Relaxed structures from a DFT study of Ba on Mo's site in free-standing monolayer 2H-MoS2

They can include metastable forms and reference structures, such as a clean host or a free molecule. Learned potentials proposed many of the starting structures, and made any amorphous part.

A slab (BaMo35S72, charge +2, net moment 2 μB), relaxed in HSE06:
108
Lattice="18.902 0 0 -9.451 16.3696 0 0 0 19" pbc="T T F"
Ba 9.38 16.323 6.771
S 7.574 15.285 8.804
S 15.777 1.819 9.044
S 6.203 12.637 9.028
S 9.466 12.755 9.049
S 4.594 15.422 9.027
S 0.036 1.817 9.144
S 3.199 1.845 9.12
S 6.332 1.832 9.122
S 9.456 1.827 9.115
S 12.59 1.83 9.082
S -1.562 4.586 9.099
S 1.6 4.575 9.112
S 4.754 4.567 9.121
S 7.894 4.557 9.12
S 11.034 4.557 9.112
S 14.181 4.557 9.098
S -3.151 7.28 9.125
S -0.002 7.285 9.122
S 3.151 7.279 9.117
S 6.311 7.275 9.114
S 9.464 7.276 9.113
S 12.608 7.279 9.118
S -4.723 10.002 9.126
S -1.585 9.999 9.128
S 1.551 9.989 9.116
S 4.695 9.969 9.094
S 7.881 9.988 9.082
S 11.037 10.003 9.101
S -6.263 12.726 9.104
S -3.145 12.727 9.125
S -0.026 12.719 9.117
S 3.085 12.694 9.076
S -4.691 15.466 9.117
S -1.573 15.459 9.12
S 1.53 15.451 9.095
S -7.866 15.495 9.161
Mo 7.777 13.612 10.516
Mo 6.227 16.299 10.512
Mo -1.525 2.749 10.608
Mo 14.194 2.716 10.615
Mo 6.282 10.882 10.621
Mo 9.448 10.934 10.618
Mo 4.673 13.61 10.589
Mo -7.833 13.673 10.617
Mo 3.116 16.368 10.621
Mo 3.212 0.033 10.673
Mo 6.325 0.01 10.671
Mo 9.448 0.003 10.664
Mo 4.76 2.749 10.67
Mo 7.898 2.741 10.671
Mo 11.039 2.733 10.653
Mo 1.634 2.766 10.666
Mo 15.754 5.448 10.659
Mo 0.009 5.463 10.662
Mo 3.172 5.473 10.669
Mo 6.323 5.469 10.67
Mo 9.466 5.465 10.667
Mo 12.612 5.456 10.661
Mo -1.578 8.182 10.677
Mo 1.574 8.181 10.672
Mo 4.727 8.18 10.662
Mo 7.886 8.193 10.654
Mo 11.031 8.193 10.662
Mo 14.174 8.183 10.675
Mo -3.154 10.912 10.679
Mo -0.011 10.907 10.674
Mo 3.132 10.899 10.65
Mo 12.595 10.92 10.663
Mo -4.716 13.646 10.668
Mo -1.579 13.642 10.675
Mo 1.554 13.632 10.651
S 7.864 15.451 11.906
S 15.802 1.744 12.108
S 0.059 1.817 12.142
S 6.27 12.721 12.126
S 9.411 12.81 12.113
S 4.704 15.439 12.125
S 3.189 1.844 12.223
S 6.33 1.831 12.222
S 9.474 1.826 12.214
S 12.628 1.813 12.181
S -1.561 4.528 12.198
S 11.042 4.546 12.212
S 14.188 4.513 12.196
S 1.597 4.573 12.219
S 4.751 4.567 12.221
S 7.898 4.56 12.222
S -3.154 7.262 12.22
S 0.001 7.272 12.223
S 3.159 7.283 12.222
S 6.317 7.291 12.213
S 9.458 7.288 12.212
S 12.599 7.273 12.218
S -4.738 10.006 12.222
S -1.581 10 12.229
S 1.572 10.001 12.218
S 4.722 10.002 12.199
S 7.884 10.028 12.182
S 11.002 10.029 12.198
S -3.152 12.734 12.226
S -0.003 12.73 12.219
S 3.139 12.725 12.187
S -6.31 12.752 12.204
S -7.842 15.509 12.156
S -4.691 15.467 12.224
S -1.563 15.464 12.224
S 1.574 15.457 12.199

A slab (BaMo35S72, charge +1, net moment 1 μB), relaxed in HSE06:
108
Lattice="18.902 0 0 -9.451 16.3696 0 0 0 19" pbc="T T F"
S 0.009 2.668 7.617
S -7.132 15.043 7.619
S 7.077 15 7.626
S 3.235 1.866 7.941
S 15.723 1.814 7.97
S 9.435 12.713 7.972
Ba 9.415 16.346 8.002
S 14.139 4.592 8.149
S -1.648 4.821 8.068
S 1.655 4.832 8.066
S 11.046 9.95 8.149
S -6.099 12.532 8.069
S 6.065 12.503 8.084
S -4.437 15.385 8.067
S 4.408 15.37 8.084
S 6.377 1.823 8.156
S 9.452 1.81 8.226
S 12.539 1.82 8.161
S 4.768 4.611 8.155
S 7.892 4.556 8.211
S 11.009 4.551 8.209
S -3.165 7.345 8.217
S 3.159 7.35 8.226
S 6.294 7.281 8.225
S 9.446 7.259 8.209
S 12.602 7.276 8.215
S -0.002 7.395 8.207
S 4.656 9.948 8.232
S 7.846 9.949 8.161
S -4.672 9.956 8.218
S -3.047 12.67 8.208
S 3.025 12.66 8.218
S -1.506 15.43 8.227
S 1.492 15.428 8.233
S -1.559 10.013 8.262
S 1.547 10.01 8.268
S -0.008 12.705 8.269
Mo -1.567 2.922 9.449
Mo 1.614 2.906 9.408
Mo 7.679 13.519 9.447
Mo -6.125 16.314 9.408
Mo 6.096 16.262 9.444
Mo -7.703 13.551 9.451
Mo 4.737 2.735 9.622
Mo 14.181 2.727 9.627
Mo 9.452 10.919 9.628
Mo 6.367 0 9.723
Mo -0.003 5.543 9.669
Mo 3.184 5.513 9.722
Mo 12.593 5.453 9.747
Mo 15.714 5.504 9.715
Mo 11.019 8.18 9.747
Mo 6.26 10.846 9.732
Mo 12.624 10.857 9.716
Mo -4.651 13.595 9.671
Mo 4.623 13.582 9.687
Mo 3.072 16.367 9.732
Mo 9.444 0.002 9.8
Mo 7.883 2.737 9.755
Mo 11.023 2.733 9.755
Mo 6.312 5.458 9.754
Mo 9.452 5.457 9.767
Mo -1.583 8.203 9.799
Mo 1.573 8.202 9.805
Mo 4.724 8.178 9.798
Mo 7.879 8.18 9.755
Mo 14.169 8.18 9.783
Mo -3.137 10.897 9.799
Mo -0.009 10.908 9.836
Mo 3.12 10.89 9.812
Mo -1.561 13.63 9.806
Mo 1.54 13.626 9.812
S -0.007 1.788 10.679
S 7.825 15.43 10.735
S -7.903 15.468 10.683
S 15.862 1.74 10.994
S 3.056 1.763 10.983
S 9.439 12.867 10.996
S -1.573 4.536 11.171
S 1.57 4.513 11.157
S 4.716 4.496 11.249
S 14.188 4.49 11.246
S 10.982 10.042 11.247
S -6.308 12.738 11.173
S 6.287 12.725 11.185
S -4.757 15.472 11.159
S 4.715 15.452 11.184
S 6.251 1.837 11.25
S 9.451 1.844 11.326
S 12.658 1.841 11.252
S 7.874 4.546 11.314
S 11.032 4.546 11.311
S -3.168 7.258 11.328
S -0.006 7.255 11.322
S 3.155 7.257 11.341
S 6.322 7.263 11.325
S 9.453 7.282 11.311
S 12.579 7.263 11.313
S -4.749 9.996 11.328
S 4.731 9.99 11.346
S 7.923 10.042 11.252
S -3.17 12.735 11.324
S 3.141 12.726 11.337
S -1.588 15.473 11.343
S 1.567 15.472 11.347
S -1.591 9.994 11.375
S 1.568 9.991 11.382
S -0.014 12.731 11.383

A slab (BaMo35S72, net moment 2 μB), relaxed in HSE06:
108
Lattice="18.902 0 0 -9.451 16.3696 0 0 0 19" pbc="T T F"
S 0.001 2.646 7.642
S -7.157 15.045 7.643
S 7.161 15.047 7.643
S 3.192 1.839 7.966
S 15.717 1.84 7.968
S 9.454 12.685 7.967
S 6.365 1.821 8.138
S 12.542 1.821 8.139
S 4.761 4.599 8.137
S 14.146 4.599 8.139
S -1.647 4.835 8.063
S 1.651 4.835 8.062
S 7.849 9.948 8.138
S 11.058 9.949 8.14
S -6.087 12.524 8.065
S 6.091 12.525 8.062
S -4.438 15.379 8.064
S 4.441 15.38 8.064
S 9.454 1.811 8.201
S 7.892 4.554 8.188
S 11.016 4.555 8.189
S 6.297 7.279 8.2
S 9.454 7.26 8.189
S 12.61 7.279 8.202
S -3.159 7.355 8.203
S 0.002 7.402 8.19
S 3.162 7.355 8.201
S -4.66 9.956 8.204
S -1.551 10.017 8.243
S 1.555 10.017 8.242
S 4.664 9.956 8.201
S -3.04 12.669 8.192
S 0.002 12.707 8.243
S 3.043 12.669 8.191
S -1.5 15.429 8.203
S 1.504 15.43 8.203
Ba 0.004 0 8.283
Mo -1.584 2.934 9.44
Mo 1.592 2.933 9.439
Mo -7.705 13.526 9.441
Mo 7.708 13.526 9.44
Mo -6.114 16.279 9.44
Mo 6.119 16.276 9.441
Mo 4.729 2.729 9.612
Mo 14.178 2.729 9.613
Mo 9.453 10.911 9.613
Mo 7.882 2.735 9.73
Mo 11.025 2.735 9.731
Mo -3.183 5.522 9.704
Mo 3.188 5.523 9.702
Mo 6.311 5.456 9.73
Mo 9.453 5.456 9.744
Mo 12.596 5.456 9.731
Mo 0.002 5.56 9.663
Mo 7.882 8.178 9.73
Mo 11.024 8.178 9.731
Mo -6.259 10.85 9.706
Mo 6.263 10.849 9.703
Mo -4.634 13.59 9.665
Mo 4.638 13.589 9.663
Mo -3.074 16.367 9.704
Mo 3.078 16.367 9.705
Mo 9.453 0.001 9.771
Mo -4.724 8.184 9.771
Mo -1.575 8.213 9.783
Mo 1.58 8.213 9.782
Mo 4.728 8.184 9.769
Mo -3.125 10.897 9.784
Mo 0.002 10.913 9.813
Mo 3.13 10.897 9.782
Mo -1.548 13.629 9.784
Mo 1.552 13.629 9.783
S 0.003 1.878 10.759
S -7.825 15.432 10.76
S 7.827 15.431 10.76
S 3.052 1.761 10.989
S 15.856 1.76 10.989
S 9.453 12.847 10.99
S 6.254 1.836 11.23
S 12.653 1.836 11.231
S 4.718 4.497 11.229
S 14.189 4.496 11.231
S -1.575 4.556 11.163
S 1.581 4.555 11.162
S 7.916 10.037 11.23
S 10.989 10.037 11.231
S -6.294 12.726 11.164
S 6.297 12.725 11.163
S -4.716 15.458 11.164
S 4.719 15.458 11.164
S 9.453 1.842 11.298
S 7.874 4.545 11.288
S 11.032 4.545 11.289
S -3.159 7.271 11.318
S 0.003 7.274 11.308
S 3.164 7.271 11.316
S 6.322 7.264 11.297
S 9.453 7.28 11.289
S 12.584 7.264 11.298
S -4.733 9.996 11.319
S 4.738 9.996 11.317
S -3.15 12.733 11.31
S 3.154 12.732 11.309
S -1.572 15.473 11.318
S 1.575 15.473 11.318
S -1.576 10.002 11.358
S 1.581 10.001 11.357
S 0.002 12.736 11.358

A slab (BaMo35S72), relaxed in HSE06:
108
Lattice="18.902 0 0 -9.451 16.3696 0 0 0 19" pbc="T T F"
S -0.05 2.711 7.638
S -7.127 14.97 7.637
S 7.237 15.091 7.615
S 15.667 1.896 7.945
S 9.475 12.62 7.945
S 3.099 1.789 8.004
S 6.128 12.55 8.045
S 4.482 15.401 8.045
S 6.336 1.815 8.143
S 12.526 1.83 8.135
S 4.739 4.579 8.143
S 1.628 4.841 8.076
S -1.673 4.868 8.092
S 7.848 9.932 8.135
S -6.072 12.486 8.092
S -4.444 15.359 8.076
Ba 0.098 0.056 8.172
S 9.442 1.812 8.203
S 7.881 4.55 8.194
S 11.01 4.561 8.206
S 14.135 4.618 8.169
S 6.291 7.271 8.202
S 9.455 7.255 8.206
S 12.61 7.28 8.239
S -3.167 7.362 8.244
S -0.009 7.411 8.214
S 3.155 7.356 8.209
S -4.659 9.945 8.244
S 11.067 9.932 8.169
S 1.555 10.022 8.249
S 4.67 9.964 8.194
S -3.037 12.656 8.214
S 0.006 12.706 8.249
S 3.06 12.68 8.178
S -1.503 15.424 8.209
S 1.513 15.432 8.194
S -1.555 10.015 8.271
Mo -1.637 2.929 9.412
Mo -7.733 13.487 9.412
Mo 7.767 13.554 9.408
Mo 6.171 16.319 9.408
Mo 1.54 2.966 9.486
Mo -6.112 16.22 9.486
Mo 4.698 2.712 9.621
Mo 14.157 2.73 9.62
Mo 9.443 10.895 9.62
Mo 4.666 13.607 9.639
Mo 12.542 0.004 9.69
Mo 7.864 2.728 9.732
Mo 11.013 2.734 9.737
Mo 6.294 5.446 9.732
Mo -3.192 5.533 9.743
Mo 3.179 5.519 9.711
Mo -0.005 5.571 9.687
Mo 7.874 8.17 9.737
Mo -6.255 10.839 9.743
Mo 6.274 10.86 9.69
Mo -4.628 13.58 9.687
Mo -3.082 16.363 9.711
Mo 9.457 -0.001 9.767
Mo 9.44 5.45 9.758
Mo 12.583 5.457 9.761
Mo -1.578 8.218 9.817
Mo 1.58 8.221 9.795
Mo 4.728 8.19 9.767
Mo 11.018 8.169 9.762
Mo 14.174 8.183 9.817
Mo -3.123 10.894 9.817
Mo 0.01 10.918 9.826
Mo 3.141 10.909 9.776
Mo -1.542 13.627 9.795
Mo 1.568 13.635 9.776
S 7.919 15.485 10.663
S 0.007 1.883 10.757
S -7.817 15.434 10.756
S 3.017 1.742 11.005
S 15.844 1.774 10.987
S 9.459 12.834 10.987
S 6.335 12.753 11.129
S 4.761 15.479 11.129
S 6.234 1.832 11.232
S 12.638 1.824 11.233
S -1.579 4.531 11.171
S 4.703 4.482 11.232
S 1.575 4.586 11.194
S 7.899 10.033 11.233
S -6.316 12.737 11.171
S -4.692 15.44 11.194
S 9.441 1.835 11.298
S 7.855 4.535 11.293
S 11.014 4.535 11.306
S 14.174 4.488 11.256
S 0.008 7.284 11.333
S 3.17 7.278 11.32
S 6.309 7.258 11.298
S 9.434 7.271 11.306
S 12.571 7.258 11.336
S 4.749 10.012 11.307
S 10.974 10.031 11.256
S -3.138 12.734 11.333
S 3.185 12.751 11.293
S -1.563 15.476 11.32
S 1.594 15.476 11.307
S -3.158 7.273 11.361
S -4.731 9.998 11.361
S -1.563 10.011 11.385
S 1.599 10.016 11.362
S 0.023 12.747 11.362

A slab (BaMo35S72), relaxed in HSE06:
108
Lattice="18.902 0 0 -9.451 16.3696 0 0 0 19" pbc="T T F"
S 0.013 2.676 7.631
S 7.14 15.02 7.632
S -7.189 15.064 7.639
S 3.214 1.849 7.96
S 15.759 1.815 7.988
S 9.457 12.661 7.96
S 6.367 1.823 8.141
S 12.554 1.819 8.144
S 4.761 4.609 8.147
S 14.152 4.588 8.144
S -1.642 4.84 8.074
S 1.655 4.848 8.068
S 7.84 9.942 8.147
S 11.056 9.943 8.141
S -6.106 12.541 8.065
S 6.079 12.512 8.068
S -4.463 15.387 8.065
S 4.438 15.371 8.074
Ba 18.866 0.021 8.23
S 9.456 1.811 8.205
S 7.891 4.556 8.195
S 11.018 4.552 8.193
S 6.292 7.28 8.213
S 9.451 7.257 8.195
S 12.61 7.275 8.205
S -3.161 7.356 8.21
S 0 7.408 8.201
S 3.16 7.36 8.215
S -4.668 9.962 8.206
S -1.558 10.021 8.25
S 4.657 9.953 8.215
S -3.053 12.676 8.196
S -0.006 12.709 8.25
S 3.036 12.665 8.201
S -1.51 15.431 8.206
S 1.5 15.429 8.21
S 1.549 10.018 8.254
Mo 1.616 2.935 9.425
Mo -7.735 13.536 9.437
Mo 7.716 13.502 9.425
Mo -6.139 16.3 9.437
Mo -1.557 2.951 9.463
Mo 6.117 16.242 9.463
Mo 4.733 2.734 9.616
Mo 14.19 2.72 9.621
Mo 9.45 10.903 9.616
Mo 6.365 -0.001 9.706
Mo 7.884 2.735 9.735
Mo 11.03 2.732 9.735
Mo -3.184 5.52 9.711
Mo 3.187 5.529 9.716
Mo 6.312 5.457 9.739
Mo 9.455 5.454 9.75
Mo 12.6 5.451 9.735
Mo 0.002 5.567 9.673
Mo 7.881 8.175 9.739
Mo 11.024 8.173 9.735
Mo 6.256 10.845 9.716
Mo -6.268 10.858 9.706
Mo -4.652 13.599 9.666
Mo 4.63 13.584 9.673
Mo 3.079 16.367 9.711
Mo 9.447 0.002 9.774
Mo -1.58 8.217 9.791
Mo 1.576 8.216 9.795
Mo 4.724 8.185 9.785
Mo 14.172 8.188 9.774
Mo -3.136 10.903 9.788
Mo -0.007 10.917 9.821
Mo 3.123 10.897 9.795
Mo -1.559 13.634 9.788
Mo 1.545 13.629 9.791
S 7.827 15.433 10.75
S -7.877 15.461 10.745
S -0.001 1.874 10.75
S 15.874 1.748 10.996
S 3.058 1.768 10.991
S 9.448 12.837 10.99
S 6.255 1.835 11.233
S 12.66 1.835 11.236
S 1.58 4.547 11.166
S 4.719 4.499 11.238
S 14.192 4.488 11.236
S -1.574 4.57 11.179
S 7.914 10.033 11.238
S 10.989 10.035 11.233
S -6.316 12.741 11.159
S 6.303 12.728 11.166
S 4.706 15.447 11.179
S -4.741 15.468 11.159
S 9.455 1.841 11.301
S 7.877 4.543 11.295
S 11.036 4.541 11.292
S -3.166 7.274 11.322
S -0.002 7.28 11.32
S 3.159 7.273 11.332
S 6.323 7.263 11.308
S 9.455 7.276 11.295
S 12.584 7.261 11.301
S -4.744 10.003 11.32
S 4.732 9.996 11.332
S -3.166 12.741 11.311
S 3.145 12.731 11.32
S -1.584 15.477 11.32
S 1.569 15.474 11.322
S -1.588 10.007 11.364
S 1.572 10.005 11.369
S -0.01 12.741 11.364

A slab (BaMo35S72, charge -1, net moment 1 μB), relaxed in r2SCAN+rVV10:
108
Lattice="19.0338 0 0 -9.5169 16.4837 0 0 0 19" pbc="T T F"
S -0.022 2.608 7.643
S -7.215 15.152 7.646
S 7.257 15.201 7.642
S 3.186 1.83 7.976
S 15.807 1.865 7.963
S 1.641 4.842 8.047
S 6.147 12.642 8.046
S 9.526 12.803 7.973
S 6.396 1.826 8.125
S 12.627 1.833 8.125
S 4.781 4.62 8.115
S 14.244 4.633 8.127
S -1.659 4.851 8.057
S 7.906 10.032 8.115
S 11.134 10.03 8.126
S -6.125 12.616 8.062
S -4.473 15.479 8.061
S 4.49 15.496 8.054
S 9.515 1.822 8.183
S 7.941 4.583 8.165
S 11.091 4.587 8.17
S 6.337 7.33 8.171
S 9.519 7.315 8.166
S 12.697 7.332 8.185
S -3.18 7.403 8.188
S -0.003 7.445 8.172
S 3.176 7.401 8.174
S -4.69 10.025 8.191
S 4.697 10.033 8.173
S -1.562 10.084 8.226
S 1.564 10.087 8.218
S -3.059 12.755 8.183
S 0.003 12.794 8.225
S 3.069 12.764 8.17
S -1.51 15.533 8.189
S 1.517 15.537 8.185
Ba -9.477 16.468 8.433
Mo -1.615 2.934 9.442
Mo 6.171 16.416 9.44
Mo 1.587 2.946 9.459
Mo -7.749 13.616 9.456
Mo 7.763 13.638 9.456
Mo -6.149 16.383 9.459
Mo 4.75 2.743 9.606
Mo 14.269 2.751 9.611
Mo 9.516 10.997 9.607
Mo 7.931 2.752 9.718
Mo 11.096 2.755 9.721
Mo 6.347 5.494 9.71
Mo 9.513 5.496 9.728
Mo 12.679 5.497 9.722
Mo -3.206 5.564 9.7
Mo -0.002 5.596 9.659
Mo 3.2 5.559 9.686
Mo 4.757 8.243 9.746
Mo 7.933 8.24 9.71
Mo 11.099 8.239 9.719
Mo -6.295 10.923 9.704
Mo 6.304 10.933 9.685
Mo -4.657 13.678 9.671
Mo 4.671 13.688 9.656
Mo -3.091 16.474 9.702
Mo 3.097 16.479 9.697
Mo -4.756 8.241 9.765
Mo -1.586 8.269 9.774
Mo 1.588 8.27 9.766
Mo -3.142 10.969 9.779
Mo 0.004 10.987 9.801
Mo 3.15 10.974 9.765
Mo -1.553 13.721 9.778
Mo 1.564 13.724 9.772
Mo 0.003 16.482 9.762
S 0.001 1.895 10.803
S -7.844 15.519 10.83
S 7.88 15.536 10.799
S 3.074 1.771 11.007
S 15.947 1.782 11.007
S 9.52 12.935 11.006
S 6.295 1.848 11.229
S 12.729 1.846 11.232
S 4.743 4.532 11.221
S 14.282 4.536 11.234
S -1.59 4.585 11.166
S 1.589 4.598 11.171
S 7.962 10.109 11.221
S 11.064 10.108 11.23
S -6.324 12.804 11.181
S 6.331 12.811 11.167
S -4.731 15.557 11.182
S 4.753 15.569 11.164
S 9.513 1.854 11.294
S 7.921 4.579 11.278
S 11.101 4.579 11.284
S -3.18 7.323 11.32
S 0.004 7.327 11.307
S 3.185 7.323 11.304
S 6.36 7.317 11.282
S 9.511 7.334 11.278
S 12.667 7.318 11.296
S -4.76 10.061 11.323
S 1.595 10.07 11.35
S 4.768 10.066 11.303
S -3.158 12.813 11.318
S 3.175 12.819 11.305
S -1.575 15.577 11.32
S 1.587 15.577 11.317
S -1.58 10.068 11.358
S 0.009 12.82 11.357

A slab (BaMo35S72, charge -1, net moment 3 μB), relaxed in r2SCAN+rVV10:
108
Lattice="19.0338 0 0 -9.5169 16.4837 0 0 0 19" pbc="T T F"
S 0.001 2.634 7.63
S -7.234 15.166 7.629
S 7.237 15.167 7.629
S 3.191 1.842 7.984
S 15.844 1.842 7.983
S 9.518 12.799 7.983
S 6.397 1.828 8.136
S 12.638 1.828 8.135
S 4.782 4.625 8.136
S 14.253 4.625 8.136
S -1.645 4.849 8.068
S 1.647 4.848 8.069
S 7.903 10.03 8.135
S 11.133 10.03 8.136
S -6.14 12.634 8.069
S 6.142 12.634 8.068
S -4.494 15.485 8.068
S 4.495 15.485 8.068
S 9.518 1.821 8.194
S 7.941 4.584 8.18
S 11.094 4.584 8.18
S 6.336 7.331 8.194
S 9.518 7.315 8.18
S 12.699 7.331 8.194
S -3.177 7.401 8.2
S 0.001 7.447 8.192
S 3.178 7.401 8.2
S -4.695 10.031 8.2
S 4.696 10.031 8.2
S -1.563 10.086 8.24
S 1.564 10.086 8.24
S -3.067 12.76 8.192
S 0.001 12.795 8.24
S 3.068 12.76 8.191
S -1.518 15.535 8.2
S 1.519 15.535 8.2
Ba 0.002 0 8.405
Mo -1.598 2.945 9.464
Mo 1.599 2.945 9.465
Mo -7.765 13.627 9.464
Mo 7.766 13.627 9.464
Mo -6.166 16.395 9.465
Mo 6.168 16.395 9.463
Mo 4.755 2.745 9.622
Mo 14.28 2.745 9.621
Mo 9.518 10.994 9.621
Mo 7.933 2.751 9.73
Mo 11.102 2.751 9.729
Mo 6.35 5.494 9.73
Mo 9.518 5.494 9.74
Mo 12.685 5.494 9.73
Mo -3.2 5.559 9.712
Mo 0.001 5.597 9.678
Mo 3.202 5.559 9.712
Mo 7.934 8.238 9.729
Mo 11.101 8.238 9.73
Mo -6.302 10.932 9.712
Mo 6.304 10.932 9.711
Mo -4.669 13.685 9.678
Mo 4.67 13.685 9.677
Mo -3.102 16.476 9.712
Mo 3.103 16.476 9.711
Mo -4.756 8.243 9.773
Mo 4.758 8.243 9.772
Mo -1.587 8.271 9.789
Mo 1.588 8.271 9.789
Mo -3.147 10.973 9.789
Mo 0.001 10.989 9.817
Mo 3.149 10.973 9.788
Mo -1.559 13.723 9.789
Mo 1.561 13.723 9.788
Mo 0.001 16.482 9.772
S 0.001 1.874 10.821
S -7.893 15.546 10.821
S 7.894 15.547 10.82
S 3.076 1.775 11.019
S 15.959 1.775 11.018
S 9.517 12.933 11.018
S 6.298 1.846 11.242
S 12.738 1.845 11.241
S 4.748 4.53 11.242
S 14.288 4.53 11.241
S -1.585 4.587 11.187
S 1.586 4.588 11.188
S 7.967 10.107 11.241
S 11.067 10.107 11.241
S -6.336 12.817 11.188
S 6.338 12.817 11.187
S -4.751 15.563 11.188
S 4.752 15.563 11.187
S 9.518 1.853 11.304
S 7.927 4.576 11.292
S 11.108 4.576 11.292
S -3.182 7.322 11.329
S 0.001 7.33 11.326
S 3.184 7.322 11.329
S 6.364 7.315 11.304
S 9.518 7.331 11.292
S 12.671 7.315 11.304
S -4.766 10.066 11.33
S 4.768 10.066 11.329
S -3.168 12.818 11.326
S 3.17 12.819 11.326
S -1.583 15.579 11.329
S 1.585 15.579 11.329
S -1.588 10.072 11.371
S 1.589 10.072 11.371
S 0.001 12.823 11.371

A slab (BaMo35S72, charge -1, net moment 3 μB), relaxed in HSE06:
108
Lattice="18.902 0 0 -9.451 16.3696 0 0 0 19" pbc="T T F"
S 0 2.625 7.634
S -7.176 15.055 7.634
S 7.179 15.058 7.633
S 3.178 1.835 7.99
S 15.723 1.835 7.99
S 9.45 12.697 7.99
S 6.356 1.815 8.146
S 12.546 1.815 8.146
S 4.75 4.597 8.146
S 14.152 4.597 8.146
S -1.636 4.82 8.076
S 1.636 4.82 8.076
S 7.845 9.957 8.146
S 11.058 9.957 8.147
S -6.095 12.542 8.077
S 6.095 12.543 8.076
S -4.459 15.375 8.076
S 4.459 15.376 8.076
S 9.451 1.808 8.206
S 7.886 4.553 8.192
S 11.016 4.553 8.192
S 6.291 7.281 8.206
S 9.451 7.263 8.192
S 12.611 7.281 8.207
S -3.155 7.352 8.211
S 0 7.398 8.203
S 3.155 7.352 8.211
S -4.661 9.961 8.212
S 4.662 9.961 8.211
S -3.044 12.67 8.203
S 3.044 12.671 8.202
S -1.506 15.426 8.211
S 1.506 15.426 8.211
S -1.552 10.017 8.252
S 1.553 10.017 8.252
S 0 12.706 8.252
Ba 0.002 0 8.404
Mo -1.589 2.927 9.459
Mo 1.588 2.927 9.46
Mo -7.712 13.529 9.46
Mo 7.711 13.531 9.459
Mo -6.121 16.281 9.46
Mo 6.122 16.282 9.459
Mo 4.724 2.727 9.622
Mo 14.178 2.728 9.622
Mo 9.451 10.914 9.623
Mo 7.878 2.733 9.733
Mo 11.024 2.733 9.733
Mo -3.179 5.521 9.713
Mo 3.179 5.521 9.713
Mo 6.306 5.456 9.733
Mo 9.451 5.456 9.745
Mo 12.596 5.456 9.734
Mo 0 5.559 9.679
Mo 7.879 8.18 9.733
Mo 11.023 8.18 9.734
Mo -6.258 10.855 9.714
Mo 6.259 10.856 9.712
Mo -4.637 13.59 9.679
Mo 4.637 13.59 9.678
Mo -3.08 16.362 9.713
Mo 3.08 16.362 9.713
Mo -4.723 8.186 9.777
Mo -1.576 8.213 9.793
Mo 1.577 8.214 9.792
Mo 4.723 8.186 9.776
Mo -3.126 10.897 9.793
Mo 0 10.913 9.822
Mo 3.126 10.898 9.792
Mo -1.55 13.628 9.793
Mo 1.55 13.628 9.792
Mo 0 16.367 9.776
S 0 1.861 10.81
S -7.839 15.438 10.809
S 7.839 15.439 10.81
S 3.053 1.762 11.005
S 15.849 1.762 11.005
S 9.45 12.844 11.006
S 6.253 1.833 11.235
S 12.649 1.833 11.235
S 4.714 4.498 11.235
S 14.188 4.498 11.235
S -1.574 4.552 11.178
S 1.574 4.552 11.178
S 7.912 10.038 11.235
S 10.99 10.038 11.236
S -6.296 12.731 11.178
S 6.296 12.731 11.177
S -4.722 15.456 11.179
S 4.722 15.457 11.177
S 9.451 1.841 11.299
S 7.871 4.544 11.288
S 11.03 4.544 11.288
S -3.161 7.27 11.325
S 0 7.276 11.321
S 3.161 7.271 11.324
S 6.319 7.264 11.299
S 9.451 7.28 11.289
S 12.582 7.264 11.3
S -4.734 9.997 11.325
S 4.735 9.997 11.324
S -3.149 12.731 11.321
S 3.15 12.732 11.32
S -1.574 15.472 11.324
S 1.574 15.472 11.324
S -1.578 10.002 11.367
S 1.579 10.002 11.366
S 0 12.735 11.367
